Relaxed structures: amorphous As50Sn15Sb5Se30

A learned potential made each cell by melting and quenching, and DFT then relaxed it at 0 K.

A cell of the glass, with its volume free (As49Sb5Se29Sn15), relaxed in r2SCAN+rVV10:
98
Lattice="13.8776 0 0 0 13.8776 0 0 0 13.8776" pbc="T T T"
As 6.403 2.025 0.068
As 3.852 11.139 0.106
Sn 9.109 1.105 0.207
As 11.097 10.067 0.244
Sn 3.601 1.693 0.624
Se 5.174 5.727 0.551
Se 10.892 2.994 0.872
As 7.299 9.205 0.94
Se 12.587 6.228 1.545
As 1.712 11.048 1.452
As 0.199 8.09 1.736
As 9.58 8.936 1.834
Sn 11.953 0.569 2.135
As 1.78 13.318 2.394
Se 9.297 13.814 2.645
Se 2.083 6.947 2.692
As 4.247 13.456 2.665
Se 7.813 3.888 2.795
Se 5.381 11.382 2.834
Sn 0.636 4.7 2.892
Sn 5.376 4.729 2.899
Se 3.445 3.084 2.991
As 12.727 11.311 3.18
As 8.99 10.475 3.724
As 13.374 9.008 4.003
As 11.285 7.65 4.119
As 11.035 4.205 4.202
Se 5.112 6.814 4.359
As 0.452 12.843 4.444
As 10.838 11.928 4.643
Se 12.117 2.154 4.813
As 4.798 0.169 4.993
As 8.732 3.656 5.004
Sn 8.152 0.662 5.231
As 9.694 8.874 5.547
Se 1.842 11.247 5.607
Sb 5.062 11.424 5.608
Se 2.721 0.982 5.758
Se 0.354 5.355 5.808
Se 7.689 11.987 6.108
As 5.216 3.699 6.25
Sb 11.736 5.915 6.191
As 8.372 5.728 6.347
As 5.919 6.075 6.493
As 11.469 10.303 6.47
Sn 0.073 2.768 6.831
Sn 0.609 8.941 6.925
Se 3.252 8.339 7.027
Sn 10.619 1.236 7.241
Se 12.679 13.435 7.356
As 3.283 4.212 7.709
As 6.723 2.529 7.849
Sn 1.899 13.05 7.801
As 8.578 4.158 8.257
Se 11.864 3.263 8.404
Se 6.81 9.032 8.428
Se 4.529 12.201 8.391
Se 10.384 10.791 8.601
As 3.329 1.971 8.833
Sb 9.053 7.887 8.861
Sn 7.515 11.663 8.861
Se 0.796 10.611 9.142
Sn 3.387 9.822 9.16
As 4.896 5.32 9.304
Se 12.414 7.308 9.362
Se 9.686 0.143 9.695
As 0.068 5.387 9.734
Sn 12.165 12.506 9.829
As 5.4 2.889 9.903
As 7.857 5.684 10.035
As 1.819 7.09 10.253
As 1.65 2.903 10.376
As 9.008 1.86 11.215
As 12.832 8.843 11.233
As 3.709 5.974 11.32
Se 9.85 5.162 11.36
Sn 5.18 8.66 11.38
As 0.945 0.85 11.529
Sb 6.537 0.907 11.481
As 9.222 8.696 11.548
Se 6.108 11.257 11.747
Se 3.158 13.807 11.749
As 2.486 11.454 11.937
As 3.07 3.738 12.187
As 13.301 5.339 12.192
As 9.633 11.002 12.339
Sn 11.94 2.119 12.434
As 0.668 7.519 12.425
As 11.157 7.915 12.827
As 7.451 7.674 12.902
As 6.537 4.327 13.016
Se 0.491 11.524 13.29
Se 11.332 13.529 13.458
As 1.173 4.304 13.598
Se 3.807 8.785 13.713
As 7.59 11.388 13.652
As 0.574 1.916 13.777
Sb 8.895 5.482 13.779

A cell of the glass, with its volume free (As51Sb5Se31Sn15), relaxed in r2SCAN+rVV10:
102
Lattice="14.0112 0 0 0 14.0112 0 0 0 14.0112" pbc="T T T"
Se 2.816 4.962 0.096
Sb 4.144 7.971 0.15
Se 9.825 13.347 0.187
As 13.773 6.611 0.251
Sn 11.096 10.941 0.309
Se 5.119 10.423 0.637
As 9.806 6.073 0.694
Sn 0.393 2.84 1.009
As 11.659 7.621 1.273
Sn 7.651 12.344 1.348
As 8.196 2.874 1.386
Se 12.838 0.607 1.543
Sn 3.733 0.906 1.539
Se 2.335 12.528 1.871
Se 2.453 8.077 2.148
Se 9.296 10.163 2.435
As 5.97 3.144 2.547
Se 13.118 10.954 2.541
As 8.44 0.754 2.619
Se 6.552 7.038 2.684
Se 2.013 2.413 3.176
Sn 3.205 4.916 3.243
Sb 11.022 1.48 3.329
As 13.177 4.879 3.416
Sn 0.26 13.332 3.495
Sn 9.834 4.54 3.595
Sb 2.449 10.195 3.748
As 7.107 4.989 3.763
As 12.171 7.188 3.757
As 5.117 10.115 3.802
As 5.581 13.551 3.857
Sn 11.046 11.116 4
Se 0.986 6.112 4.273
As 6.783 1.623 4.384
As 4.913 7.717 4.404
Se 9.913 6.994 4.789
Se 11.01 13.498 5.035
As 7.366 12.233 5.083
Se 12.918 3.307 5.302
Se 9.394 2.87 5.626
As 3.832 13.059 5.621
As 6.77 7.587 6.043
Se 2.56 8.791 6.123
As 5.344 11.109 6.064
Se 4.095 4.637 6.152
As 6.477 5.1 6.19
Se 11.012 10.006 6.281
As 1.101 3.508 6.354
Sb 13.927 9.116 6.583
Se 0.287 11.694 6.642
As 0.756 1.084 6.933
Se 7.865 13.672 6.985
Sb 10.599 7.035 7.507
As 4.508 0.516 7.559
Sn 10.989 3.466 7.729
Sn 11.881 12.369 7.853
Sn 2.942 6.419 7.972
Se 5.603 7.947 8.123
As 12.637 1.196 8.166
Se 0.611 4.717 8.336
As 8.885 8.985 8.349
Se 8.75 5.515 8.557
As 7.221 12.041 8.622
Sn 2.675 10.998 8.687
As 2.387 1.154 8.788
Se 8.984 2.033 9.054
Se 13.943 9.427 9.225
As 4.979 12.89 9.327
As 7.504 7.362 9.617
As 10.227 0.219 9.905
As 10.498 9.866 10
As 1.923 13.165 10.181
As 5.627 4.098 10.41
As 13.516 13.157 10.411
As 0.333 7.35 10.542
As 13.305 1.641 10.551
Se 4.1 5.99 10.605
As 12.046 6.374 10.635
As 8.239 13.029 10.666
Se 3.335 9.311 10.801
Sn 6.059 0.863 11.038
Sn 1.898 4.545 11.33
As 3.834 2.538 11.371
As 7.049 9.766 11.554
As 9.139 11.026 11.732
As 9.937 3.409 11.889
As 11.02 8.254 11.872
As 11.258 1.273 11.956
As 9.033 6.862 12.442
As 5.1 11.371 12.434
As 12.899 5.005 12.611
Se 13.56 12.141 12.574
As 6.508 4.534 12.71
As 13.999 8.539 12.688
As 7.857 2.428 12.925
As 2.274 9.454 12.941
Sn 2.222 12.507 13.065
Se 1.96 1.25 13.431
Se 5.7 13.591 13.399
Se 7.63 8.519 13.538
As 4.523 3.283 13.631
As 11.09 4.072 14.004

A cell of the glass, with its volume free (As49Sb5Se29Sn15), relaxed in r2SCAN+rVV10:
98
Lattice="13.864 0 0 0 13.864 0 0 0 13.864" pbc="T T T"
As 11.036 8.06 0.019
As 0.518 7.829 0.161
Se 5.865 11.252 0.224
Sb 3.391 13.407 0.174
As 8.188 10.814 0.393
As 5.049 1.657 0.516
As 11.343 11.556 0.533
As 12.038 1.547 0.785
As 0.375 10.171 0.997
As 8.246 2.039 1.097
As 2.947 7.799 1.057
As 13.095 3.75 1.37
As 10.735 4.623 1.352
Sn 7.229 4.764 2.02
As 10.653 9.585 1.997
As 2.658 10.067 2.106
As 8.983 13.809 2.21
As 13.494 7.142 2.444
Se 6.388 7.419 2.764
Sn 5.6 10.159 2.772
Se 0.702 13.114 2.941
As 11.068 1.053 2.99
As 9.633 3.131 3.035
As 12.943 9.515 3.02
As 1.985 6.879 3.201
Sn 2.297 1.407 3.422
As 6.346 1.343 3.499
Se 5.439 3.587 3.688
Se 4.511 13.593 3.678
As 13.455 3.312 3.813
As 8.563 7.5 3.93
As 7.948 11.084 4.026
As 1.967 9.085 4.379
As 11.439 4.427 4.599
As 11.905 6.837 4.952
Sn 1.595 4.713 5.109
Se 11.027 11.903 5.25
Se 4.186 9.55 5.269
Sb 13.486 13.599 5.299
Se 9.446 1.129 5.538
As 8.464 5.596 5.543
Se 8.143 9.186 5.542
As 6.668 12.289 5.813
As 7.134 0.903 5.867
Se 1.885 1.062 6.089
As 4.673 5.878 6.165
Se 0.111 6.687 6.182
Se 0.666 11.46 6.424
Sn 3.692 12.777 6.444
Sb 12.298 10.078 6.547
As 4.337 3.477 6.784
As 10.36 6.416 6.946
As 10.923 3.983 6.994
As 6.839 5.957 7.382
As 13.321 3.586 7.491
Sn 10.233 13.264 7.601
Se 7.959 11.634 7.728
As 6.633 3.488 7.872
As 3.345 6.956 7.942
Sb 4.909 9.074 7.853
Se 12.77 1.334 8.217
Se 4.982 0.462 8.344
Se 2.79 3.796 8.57
Se 11.621 10.931 8.91
Se 3.13 10.527 9.035
Sn 0.777 8.764 9.327
Sn 2.521 1.214 9.57
As 13.755 4.874 9.624
Sn 9.105 7.601 9.711
Sn 0.012 12.436 9.659
Se 8.831 0.94 9.761
Se 9.634 4.873 9.828
Sn 6.749 12.988 10.048
As 6.056 4.198 10.15
As 3.988 6.206 10.247
Se 11.798 7.712 10.331
Sn 11.9 2.07 10.663
Se 5.797 7.915 10.782
As 11.72 5.382 11.001
As 4.637 2.404 11.142
Se 0.536 3.158 11.156
Se 2.011 7.252 11.211
Sn 8.148 2.958 11.302
Se 0.54 10.455 11.471
Se 3.627 12.882 11.548
Se 12.045 13.353 11.489
Sn 3.251 10.135 11.783
As 8.739 10.076 11.974
As 6.393 1.16 12.426
As 11.239 10.062 12.364
As 8.813 7.698 12.671
As 3.547 3.297 13.238
Sb 6.116 7.589 13.428
Se 6.078 4.986 13.453
Se 1.737 1.546 13.561
As 10.15 2.807 13.561
Sn 13.614 13.222 13.711
As 9.385 12.913 13.83

A cell of the glass, with its volume free (As51Sb5Se31Sn15), relaxed in r2SCAN+rVV10:
102
Lattice="14.1592 0 0 0 14.1592 0 0 0 14.1592" pbc="T T T"
As 9.983 9.589 0.041
Se 4.056 10.995 0.094
As 6.921 5.238 0.353
As 10.21 14.05 0.382
As 5.203 3.413 0.568
Sb 10.762 5.241 0.736
Sn 2.008 9.566 0.699
As 8.203 12.564 0.834
Se 3.233 7.264 0.88
As 0.664 0.411 1.075
Se 6.458 14.041 1.522
Se 2.972 0.369 1.71
As 11.893 2.844 1.674
As 8.611 8.274 1.669
Se 6.66 9.774 1.844
As 9.651 1.771 1.891
As 11.395 12.558 2.021
Sn 12.29 7.765 2.075
Se 0.117 5.99 2.277
Se 1.311 10.231 3.059
As 9.157 12.391 3.113
Se 2.931 4.055 3.196
Se 5.742 6.639 3.525
Sn 2.591 6.735 3.526
As 12.332 0.149 3.557
Sn 9.551 9.845 3.598
Se 6.838 2.59 3.716
Sb 3.455 11.549 3.652
Sb 8.601 4.484 3.92
As 10.014 0.773 4.16
Sn 13.099 4.37 4.274
Sn 6.142 9.048 4.274
Se 12.088 9.859 4.27
Se 11.211 6.429 4.515
Sn 4.805 3.661 4.87
Se 2.136 13.254 5.041
Se 10.511 3.013 5.144
Se 0.81 2.165 5.497
Se 4.145 9.854 5.585
Se 8.255 9.094 5.702
As 12.355 12.973 5.662
As 5.558 5.981 5.895
As 0.431 11.838 5.992
As 11.697 8.245 6.104
As 7.982 5.685 6.274
Se 6.442 12.853 6.288
As 14.154 7.933 6.487
Se 4.255 1.987 6.718
Sn 7.864 1.004 6.868
As 2.31 5.211 6.906
As 14.019 5.505 6.976
Sn 13.53 0.725 7.087
As 9.7 11.909 7.344
As 2.127 2.783 7.451
Se 7.849 3.995 7.936
Sn 10.605 3.805 8.099
As 11.737 10.711 8.11
As 0.908 12.979 8.14
Se 9.944 14.026 8.4
Sb 5.846 12.511 8.72
As 5.409 5.858 8.846
Se 13.059 2.424 8.948
As 14.008 8.336 8.948
Se 11.185 6.324 9.028
Se 5.928 8.253 9.145
Sb 2.493 8.403 9.24
As 8.255 10.968 9.19
Se 6.397 0.872 9.307
As 2.93 5.772 9.262
As 8.357 8.356 9.266
As 13.008 12.38 9.362
As 13.471 5.94 9.458
Se 9.842 2.673 10.514
As 11.244 9.684 10.511
Se 2.66 11.862 10.648
As 6.336 4.745 10.85
Sn 12.277 0.588 10.951
As 4.32 3.254 11.147
As 13.463 10.702 11.165
As 9.58 11.444 11.199
As 0.973 1.155 11.299
Sn 7.89 0.604 11.579
As 9.779 4.771 11.672
As 8.368 7.793 11.695
Sn 4.613 10.253 11.714
Se 2.711 8.074 11.78
Se 6.134 12.658 12.035
As 2.186 13.46 12.279
As 12.102 4.738 12.644
As 5.591 6.288 12.645
As 10.674 7.789 12.64
As 8.089 10.084 12.656
As 5.662 1.983 12.768
Se 12.781 12.355 12.871
As 3.707 4.682 13.127
As 12.376 2.345 13.418
As 0.712 2.248 13.512
Sn 1.036 6.352 13.553
As 8.774 3.821 13.75
Sn 4.539 13.892 13.773
Se 13.891 8.868 13.935
As 0.743 12.42 14.007

A cell of the glass, with its volume free (As49Sb5Se29Sn15), relaxed in r2SCAN+rVV10:
98
Lattice="13.8678 0 0 0 13.8678 0 0 0 13.8678" pbc="T T T"
Se 9.453 0.657 0.532
As 5.494 1.588 0.569
As 11.892 4.916 0.587
Se 1.651 6.303 0.819
As 1.392 13.315 0.803
As 12.083 7.283 1.03
As 0.398 4.244 1.073
Sn 8.885 11.951 1.339
As 3.335 2.535 1.364
Sn 12.39 10.884 1.59
Se 7.871 8.566 1.667
Sb 3.084 9.663 1.676
As 11.402 1.176 1.776
Se 7.747 4.546 1.834
As 7.136 2.281 2.299
Se 4.673 11.452 2.608
Sn 5.031 6.105 2.825
Sn 11.254 3.612 2.922
Se 3.621 0.882 3.116
Se 0.991 10.367 3.138
As 11.974 7.736 3.464
As 13.798 0.494 3.806
As 11.399 13.791 3.884
As 13.637 2.983 4.113
Se 3.229 4.5 4.186
Se 10.522 5.993 4.233
Sb 6.155 10.001 4.176
Sn 5.333 2.71 4.329
Se 0.101 6.592 4.283
Se 3.924 8.154 4.282
Se 7.316 12.535 4.261
As 10.189 10.446 4.483
Se 9.304 2.997 4.651
Se 6.723 5.332 4.929
Sn 1.248 9.02 5.417
As 8.885 8.589 5.654
As 10.545 1.409 5.818
As 12.241 10.058 5.891
As 8.998 12.118 5.918
Sb 3.198 6.249 6.229
Sn 4.176 13.411 6.226
As 12.585 2.8 6.304
Sn 12.327 5.676 6.34
Sb 0.123 0.23 6.493
As 6.23 1.322 6.464
Se 2.326 1.624 6.463
As 5.633 10.793 6.698
Se 1.585 11.764 6.737
As 5.557 5.198 7.008
As 10.962 8.257 7.023
As 8.007 10.25 7.305
Se 1.445 4.399 7.543
Se 4.219 9.061 7.634
As 12.001 11.534 7.92
As 6.886 6.94 8.164
As 0.28 6.298 8.418
As 5.567 2.428 8.562
As 7.932 3.209 8.713
As 0.424 10.858 8.653
As 10.205 5.662 8.848
As 7.323 12.874 8.959
Se 3.835 13.223 8.978
As 9.52 0.219 9.1
As 10.667 9.731 9.059
Sn 2.489 2.051 9.183
As 11.42 3.525 9.335
As 5.278 8.111 9.641
Se 13.639 0.598 9.823
As 7.954 5.425 9.847
As 3.014 6.923 9.751
As 5.667 0.449 10.095
Se 12.505 8.551 10.16
As 13.209 5.011 10.328
As 1.025 12.452 10.483
As 8.567 1.82 10.716
Se 10.414 12.649 10.831
Se 3.071 4.874 10.91
As 11.339 6.558 10.886
Sn 8.026 11.701 11.258
Se 2.584 8.638 11.361
Se 7.802 9.176 11.377
As 10.51 3.079 11.598
As 13.05 11.425 11.799
Sn 12.571 1.417 12.186
Se 6.053 2.99 12.532
Se 5.984 6.689 12.467
Sn 0.489 7.442 12.508
As 0.744 3.038 12.739
Sn 7.977 4.876 13.037
As 2.387 1.272 13.282
Sn 4.192 4.986 13.386
Se 10.537 10.329 13.384
Se 6.845 12.34 13.425
As 0.332 10.074 13.466
As 2.432 11.351 13.511
Sn 6.074 9.288 13.556
As 12.988 13.069 13.661
Sb 9.653 7.916 13.757

A cell of the glass, with its volume free (As51Sb5Se31Sn15), relaxed in r2SCAN+rVV10:
102
Lattice="14.053 0 0 0 14.053 0 0 0 14.053" pbc="T T T"
Se 1.04 10.622 0.002
As 9.742 5.648 0.289
Se 5.677 13.483 0.436
As 13.298 6.077 0.502
As 2.255 12.61 0.52
As 1.4 2.518 0.798
Se 4.79 9.875 0.903
Sn 11.322 1.666 1.082
Sn 2.509 8.683 1.096
As 1.308 4.957 1.4
As 10.033 9.71 1.518
Sn 8.417 12.977 1.654
As 7.728 10.436 2.084
Se 7.015 7.344 2.304
As 13.08 8.806 2.343
Se 11.082 13.229 2.275
Se 7.623 1.23 2.409
As 13.739 1.816 2.375
As 3.141 2.025 2.579
As 2.817 12.182 2.928
Sn 10.571 5.126 3.34
Se 13.616 11.023 3.288
Sn 5.718 5.166 3.397
As 10.892 8.424 3.414
As 5.23 12.483 3.38
As 0.355 7.115 3.615
As 1.821 0.214 3.713
Se 10.883 2.478 3.783
Se 2.381 8.358 3.911
As 13.942 3.716 3.952
As 2.391 3.756 4.212
Se 8.161 4.555 4.366
As 7.845 7.702 4.538
As 7.659 10.233 4.548
As 5.201 10.475 4.815
As 5.315 0.356 4.937
Sb 8.557 1.901 4.893
Sn 11.525 10.658 5.053
Sn 1.473 10.676 5.258
Se 5.598 7.096 5.449
Se 10.437 13.897 5.591
As 13.174 7.127 5.725
As 2.969 0.122 5.86
As 13.839 2.363 6.062
Se 5.524 3.315 6.349
As 11.159 4.907 6.265
As 2.317 2.501 6.366
Se 13.304 9.324 6.614
Sb 9.011 11.953 6.752
As 4.993 11.531 7.031
Se 13.751 12.489 6.965
As 6.54 13.451 6.958
As 0.755 5.878 7.146
Se 10.147 6.809 7.221
Se 9.802 3.192 7.426
Sb 5.591 5.539 7.609
Sn 12.11 0.391 7.672
As 13.155 4.124 7.667
Se 2.546 9.785 8.12
As 5.766 9.489 8.296
Sn 8.345 5.193 8.494
Se 8.125 9.658 8.532
Sn 4.804 1.963 8.688
As 2.77 7.6 9.076
Se 10.179 12.682 9.076
Sn 8.522 1.008 9.223
As 0.325 7.195 9.237
Se 2.96 3.865 9.264
Sn 0.69 11.486 9.32
Se 2.748 13.267 9.288
Se 6.85 3.19 10.082
Se 0.137 1.865 10.395
Se 6.771 13.296 10.372
As 11.084 7.056 10.542
As 4.936 10.266 10.577
Sn 8.49 11.244 10.73
As 8.694 6.607 10.768
As 12.288 0.423 10.975
As 12.027 4.843 11.003
As 0.401 5.397 10.976
Se 5.179 6.346 11.114
As 1.688 0.071 11.189
As 10.349 2.009 11.156
As 3.644 8.231 11.344
Se 11.03 10.356 11.327
Sn 3.23 4.097 11.84
Se 6.778 9.772 12.059
Se 3.414 1.409 12.232
Sn 6.328 1.203 12.429
As 8.375 4.787 12.418
As 11.486 8.368 12.593
As 0.531 7.149 12.713
As 9.248 1.288 13.171
As 9.277 12.885 13.159
Se 13.005 0.225 13.318
As 11.786 4.508 13.457
Sb 6.198 5.962 13.504
As 4.297 11.771 13.494
As 2.602 6.156 13.717
As 9.365 8.079 13.796
Se 5.161 3.646 13.939
Sb 11.682 12.03 14.027
